Relaxed crystal structures

Pt3CuB (Pm-3m), relaxed in r2SCAN:
{"group": "Pm-3m", "cell": {"a": 4.12}, "sites": [["Cu", "1a", 0, 0, 0], ["Pt", "3c", 0, 0.5, 0.5], ["B", "1b", 0.5, 0.5, 0.5]]}

Pt3CuB (P3m1), relaxed in r2SCAN:
{"group": "P3m1", "cell": {"a": 2.836, "c": 9.419}, "sites": [["Pt", "1a", 0, 0, 0], ["B", "1b", "1/3", "2/3", 0.1517], ["Pt", "1a", 0, 0, 0.3061], ["Cu", "1b", "1/3", "2/3", 0.5321], ["Pt", "1c", "2/3", "1/3", 0.748]]}

Ir3PtB (P-3m1), relaxed in r2SCAN:
{"group": "P-3m1", "cell": {"a": 2.769, "c": 19.567}, "sites": [["Pt", "2d", "1/3", "2/3", 0.0586], ["Ir", "2c", 0, 0, 0.1718], ["Ir", "2d", "2/3", "1/3", 0.2883], ["B", "2d", "1/3", "2/3", 0.3645], ["Ir", "2d", "2/3", "1/3", 0.4385]]}

RePt3B (P-3m1), relaxed in r2SCAN:
{"group": "P-3m1", "cell": {"a": 2.829, "c": 19.332}, "sites": [["B", "2d", "1/3", "2/3", 0.0186], ["Re", "2d", "2/3", "1/3", 0.0948], ["Pt", "2d", "1/3", "2/3", 0.2067], ["Pt", "2c", 0, 0, 0.3255], ["Pt", "2d", "2/3", "1/3", 0.4421]]}

RePt3B (P-3m1), relaxed in PBEsol:
{"group": "P-3m1", "cell": {"a": 2.812, "c": 19.266}, "sites": [["B", "2d", "1/3", "2/3", 0.0186], ["Re", "2d", "2/3", "1/3", 0.0954], ["Pt", "2d", "1/3", "2/3", 0.2073], ["Pt", "2c", 0, 0, 0.3258], ["Pt", "2d", "2/3", "1/3", 0.4421]]}

TcPt3B (P-3m1), relaxed in r2SCAN:
{"group": "P-3m1", "cell": {"a": 2.816, "c": 19.368}, "sites": [["B", "2d", "1/3", "2/3", 0.019], ["Tc", "2d", "2/3", "1/3", 0.0937], ["Pt", "2d", "1/3", "2/3", 0.2062], ["Pt", "2c", 0, 0, 0.3251], ["Pt", "2d", "2/3", "1/3", 0.4419]]}

OsPt3B (P-3m1), relaxed in r2SCAN:
{"group": "P-3m1", "cell": {"a": 2.825, "c": 19.302}, "sites": [["B", "2d", "1/3", "2/3", 0.0205], ["Os", "2d", "2/3", "1/3", 0.0919], ["Pt", "2d", "1/3", "2/3", 0.2082], ["Pt", "2c", 0, 0, 0.3256], ["Pt", "2d", "2/3", "1/3", 0.4421]]}

OsPt3B (R-3m), relaxed in r2SCAN:
{"group": "R-3m", "cell": {"a": 2.811, "c": 58.469}, "sites": [["B", "6c", 0, 0, 0.3399], ["Os", "6c", 0, 0, 0.697], ["Pt", "6c", 0, 0, 0.0697], ["Pt", "6c", 0, 0, 0.4421], ["Pt", "6c", 0, 0, 0.8141]]}

TcPt3B (P3m1), relaxed in r2SCAN:
{"group": "P3m1", "cell": {"a": 2.827, "c": 9.74}, "sites": [["Pt", "1a", 0, 0, 0], ["B", "1b", "1/3", "2/3", 0.1453], ["Pt", "1a", 0, 0, 0.2973], ["Tc", "1b", "1/3", "2/3", 0.5349], ["Pt", "1c", "2/3", "1/3", 0.7516]]}

TcPt3B (P3m1), relaxed in r2SCAN:
{"group": "P3m1", "cell": {"a": 2.85, "c": 9.559}, "sites": [["Pt", "1a", 0, 0, 0], ["B", "1b", "1/3", "2/3", 0.1477], ["Tc", "1a", 0, 0, 0.2952], ["Pt", "1b", "1/3", "2/3", 0.5181], ["Pt", "1c", "2/3", "1/3", 0.7577]]}
